Relaxed crystal structures

CoWO4(CO2) (C2/m), relaxed in r2SCAN+U+rVV10:
{"group": "C2/m", "cell": {"a": 5.43, "b": 5.407, "c": 16.498, "beta": 93.45}, "sites": [["Co", "2a", 0, 0, 0], ["Co", "2b", 0, 0.5, 0], ["W", "4i", 0.0274, 0, 0.2407], ["C", "4h", 0, 0.2493, 0.5], ["O", "4e", 0.25, 0.25, 0], ["O", "4i", 0.0085, 0, 0.1376], ["O", "8j", 0.0667, 0.2497, 0.4345], ["O", "8j", 0.2185, 0.25, 0.7369]]}

CoWO4(CO2) (R3), relaxed in r2SCAN+U+rVV10:
{"group": "R3", "cell": {"a": 4.722, "c": 14.629}, "sites": [["Co", "3a", 0, 0, 0], ["W", "3a", 0, 0, 0.4765], ["C", "3a", 0, 0, 0.2473], ["O", "9b", 0.2612, -0.023, 0.2482], ["O", "9b", 0.3296, 0.3388, 0.0863]]}

CoWO4(CO2) (Pc), relaxed in r2SCAN+U+rVV10:
{"group": "Pc", "cell": {"a": 4.696, "b": 36.768, "c": 4.899, "beta": 91.07}, "sites": [["W", "2a", -0.0002, 0.105, 0.2504], ["W", "2a", -0.0002, 0.0494, 0.7504], ["W", "2a", -0.0023, 0.2611, 0.2496], ["W", "2a", 0, 0.2035, 0.75], ["Co", "2a", 0.4999, 0.1288, 0.7504], ["Co", "2a", 0.4998, 0.0254, 0.2504], ["Co", "2a", 0.4986, 0.2775, 0.7488], ["Co", "2a", 0.4998, 0.1802, 0.2504], ["O", "2a", 0.2153, 0.0937, 0.9346], ["O", "2a", 0.7843, 0.0937, 0.5661], ["O", "2a", 0.7842, 0.0607, 0.0661], ["O", "2a", 0.2154, 0.0607, 0.4346], ["O", "2a", 0.2578, 0.1354, 0.401], ["O", "2a", 0.7418, 0.1354, 0.0998], ["O", "2a", 0.7418, 0.019, 0.5996], ["O", "2a", 0.2578, 0.019, 0.9012], ["O", "2a", 0.2187, 0.2478, 0.9412], ["O", "2a", 0.7791, 0.2477, 0.5582], ["O", "2a", 0.7836, 0.2155, 0.0626], ["O", "2a", 0.2154, 0.2154, 0.4378], ["O", "2a", 0.2407, 0.2902, 0.4282], ["O", "2a", 0.7564, 0.2904, 0.0716], ["O", "2a", 0.7425, 0.1732, 0.5991], ["O", "2a", 0.257, 0.1732, 0.9017], ["O", "2a", 0.7438, 0.3365, 0.5666], ["C", "2a", 0.7578, 0.3606, 0.7196], ["O", "2a", 0.77, 0.3846, 0.8727], ["O", "2a", 0.2679, 0.3405, -0.0296], ["C", "2a", 0.2597, 0.3578, 0.1692], ["O", "2a", 0.25, 0.376, 0.3617], ["O", "2a", 0.7579, 0.4314, 0.3713], ["C", "2a", 0.762, 0.453, 0.1988], ["O", "2a", 0.766, 0.4747, 0.0264], ["O", "2a", 0.2654, 0.4319, 0.87], ["C", "2a", 0.2638, 0.4533, 0.6961], ["O", "2a", 0.2622, 0.4747, 0.522]]}

CoWO4(CO2) (P21/c), relaxed in r2SCAN+U+rVV10:
{"group": "P2_1/c", "cell": {"a": 22.056, "b": 4.861, "c": 7.093, "beta": 98.63}, "sites": [["Co", "4e", 0.0624, 0.2514, 0.324], ["C", "4e", 0.0621, 0.7501, 0.5744], ["O", "4e", 0.0622, 0.4851, 0.5739], ["O", "4e", 0.0971, 0.8857, 0.478], ["O", "4e", 0.0271, 0.8836, 0.6716], ["Co", "4e", 0.1866, 0.7473, 0.9773], ["C", "4e", 0.1869, 0.2496, 0.2261], ["O", "4e", 0.1849, 0.9863, 0.228], ["O", "4e", 0.2238, 0.3793, 0.13], ["O", "4e", 0.1519, 0.3906, 0.3186], ["W", "4e", 0.3156, 0.3213, 0.6013], ["O", "4e", 0.3094, 0.3707, 0.8697], ["O", "4e", 0.3612, 0.9643, 0.7122], ["O", "4e", 0.2717, 0.604, 0.5105], ["W", "4e", 0.4354, 0.6855, 0.2184], ["O", "4e", 0.4381, 0.8694, 0.4527], ["O", "4e", 0.485, 0.4096, 0.3011], ["O", "4e", 0.3905, 0.0402, 0.1127]]}

CoWO4(CO2) (P21/c), relaxed in r2SCAN+U+rVV10:
{"group": "P2_1/c", "cell": {"a": 12.038, "b": 4.864, "c": 7.039, "beta": 114.36}, "sites": [["Co", "4e", 0.1237, 0.2456, 0.3876], ["C", "4e", 0.1249, 0.7501, 0.6361], ["O", "4e", 0.1208, 0.4868, 0.6367], ["O", "4e", 0.1986, 0.8784, 0.5745], ["O", "4e", 0.0548, 0.892, 0.6953], ["W", "4e", 0.3816, 0.8271, 0.1336], ["O", "4e", 0.3689, 0.8718, 0.3958], ["O", "4e", 0.4691, 0.4626, 0.2841], ["O", "4e", 0.2936, 0.1067, 0.9983]]}

CoWO4(CO2) (Pc), relaxed in r2SCAN+U+rVV10:
{"group": "Pc", "cell": {"a": 6.587, "b": 6.97, "c": 9.305, "beta": 134.89}, "sites": [["Co", "2a", 0, 0.1641, 0], ["W", "2a", 0.5005, 0.0005, 0.4981], ["C", "2a", 0.9938, 0.3503, 0.4806], ["O", "2a", 0.0043, 0.1885, 0.5136], ["O", "2a", 0.2199, 0.145, 0.9265], ["O", "2a", 0.3664, 0.1525, 0.2924], ["O", "2a", 0.6349, 0.1481, 0.7055], ["O", "2a", 0.7761, 0.1539, 0.0704], ["O", "2a", 0.9836, 0.4878, 0.9477]]}

CoWO4(CO2) (Pc), relaxed in r2SCAN+U+rVV10:
{"group": "Pc", "cell": {"a": 4.757, "b": 18.436, "c": 4.859, "beta": 92.47}, "sites": [["W", "2a", -0.0023, 0.2124, 0.2496], ["W", "2a", 0.0046, 0.0963, 0.7526], ["Co", "2a", 0.5003, 0.2416, 0.7487], ["Co", "2a", 0.5055, 0.0549, 0.2589], ["O", "2a", 0.2176, 0.1857, 0.945], ["O", "2a", 0.7797, 0.1844, 0.5523], ["O", "2a", 0.7864, 0.1215, 0.0571], ["O", "2a", 0.2151, 0.1212, 0.4423], ["O", "2a", 0.2399, 0.2703, 0.4327], ["O", "2a", 0.7577, 0.271, 0.0677], ["O", "2a", 0.7502, 0.0351, 0.5993], ["O", "2a", 0.2604, 0.0364, 0.9092], ["O", "2a", 0.7453, 0.3634, 0.5614], ["C", "2a", 0.7556, 0.4101, 0.7221], ["O", "2a", 0.7644, 0.4566, 0.8829], ["O", "2a", 0.268, 0.3703, -0.0297], ["C", "2a", 0.2609, 0.4054, 0.1691], ["O", "2a", 0.252, 0.4419, 0.3623]]}

CoWO4(CO2) (P21/c), relaxed in r2SCAN+U:
{"group": "P2_1/c", "cell": {"a": 22.204, "b": 4.899, "c": 7.128, "beta": 98.47}, "sites": [["Co", "4e", 0.0622, 0.2519, 0.325], ["C", "4e", 0.0618, 0.7485, 0.5752], ["O", "4e", 0.0619, 0.4854, 0.575], ["O", "4e", 0.0967, 0.8828, 0.4792], ["O", "4e", 0.0269, 0.8817, 0.6713], ["Co", "4e", 0.186, 0.748, 0.9808], ["C", "4e", 0.1865, 0.2504, 0.2308], ["O", "4e", 0.1843, 0.9897, 0.2339], ["O", "4e", 0.2234, 0.3786, 0.1359], ["O", "4e", 0.1513, 0.392, 0.3213], ["W", "4e", 0.3149, 0.3239, 0.6087], ["O", "4e", 0.3088, 0.3626, 0.8769], ["O", "4e", 0.3624, 0.9704, 0.7147], ["O", "4e", 0.2709, 0.6056, 0.5235], ["W", "4e", 0.4354, 0.6833, 0.2194], ["O", "4e", 0.4381, 0.8615, 0.4548], ["O", "4e", 0.4855, 0.4117, 0.2978], ["O", "4e", 0.3888, 0.0346, 0.1195]]}

CoWO4(CO2) (Pc), relaxed in r2SCAN+U:
{"group": "Pc", "cell": {"a": 4.714, "b": 37.927, "c": 4.917, "beta": 91.26}, "sites": [["W", "2a", 0.0016, 0.1021, 0.2509], ["W", "2a", 0.0016, 0.0482, 0.7509], ["W", "2a", 0, 0.2541, 0.2504], ["W", "2a", 0.0017, 0.1981, 0.7507], ["Co", "2a", 0.5016, 0.1254, 0.7509], ["Co", "2a", 0.5016, 0.0247, 0.2509], ["Co", "2a", 0.5006, 0.2695, 0.7495], ["Co", "2a", 0.5015, 0.1753, 0.2509], ["O", "2a", 0.2157, 0.0913, 0.9359], ["O", "2a", 0.7874, 0.0913, 0.5658], ["O", "2a", 0.7873, 0.059, 0.0658], ["O", "2a", 0.2158, 0.059, 0.4359], ["O", "2a", 0.2594, 0.1316, 0.4012], ["O", "2a", 0.7438, 0.1316, 0.1006], ["O", "2a", 0.7438, 0.0187, 0.6005], ["O", "2a", 0.2594, 0.0187, 0.9012], ["O", "2a", 0.2196, 0.2413, 0.943], ["O", "2a", 0.7821, 0.2411, 0.558], ["O", "2a", 0.7867, 0.2096, 0.062], ["O", "2a", 0.2161, 0.2096, 0.4396], ["O", "2a", 0.2419, 0.2823, 0.4295], ["O", "2a", 0.7582, 0.2823, 0.0719], ["O", "2a", 0.7445, 0.1687, 0.5998], ["O", "2a", 0.2587, 0.1688, 0.902], ["O", "2a", 0.7416, 0.3306, 0.5678], ["C", "2a", 0.7547, 0.3547, 0.7131], ["O", "2a", 0.7668, 0.3787, 0.8584], ["O", "2a", 0.2672, 0.3348, -0.0196], ["C", "2a", 0.2571, 0.3524, 0.1736], ["O", "2a", 0.2459, 0.3706, 0.3624], ["O", "2a", 0.7558, 0.4296, 0.36], ["C", "2a", 0.7593, 0.4513, 0.1939], ["O", "2a", 0.7628, 0.473, 0.0278], ["O", "2a", 0.2614, 0.43, 0.8639], ["C", "2a", 0.2605, 0.4514, 0.6958], ["O", "2a", 0.2596, 0.4729, 0.5276]]}

CoWO4(CO2) (Pc), relaxed in r2SCAN+U+rVV10:
{"group": "Pc", "cell": {"a": 14.348, "b": 4.861, "c": 5.535, "beta": 99.82}, "sites": [["Co", "2a", 0, 0.2369, 0], ["Co", "2a", 0.2447, 0.2454, 0.9576], ["W", "2a", 0.5738, 0.2627, 0.6268], ["W", "2a", 0.8223, 0.2516, 0.5622], ["C", "2a", 0.118, 0.256, 0.4801], ["C", "2a", 0.3657, 0.2623, 0.4314], ["O", "2a", 0.0479, 0.3878, 0.3524], ["O", "2a", 0.1201, 0.0094, 0.9766], ["O", "2a", 0.1848, 0.3913, 0.6098], ["O", "2a", 0.2998, 0.1108, 0.3121], ["O", "2a", 0.3608, 0.4846, 0.9566], ["O", "2a", 0.4441, 0.1313, 0.5314], ["O", "2a", 0.5423, 0.4396, 0.278], ["O", "2a", 0.6, 0.0489, 0.8879], ["O", "2a", 0.6981, 0.3737, 0.6085], ["O", "2a", 0.7839, 0.0622, 0.2926], ["O", "2a", 0.8622, 0.4378, 0.9256], ["O", "2a", 0.9379, 0.0955, 0.6564]]}
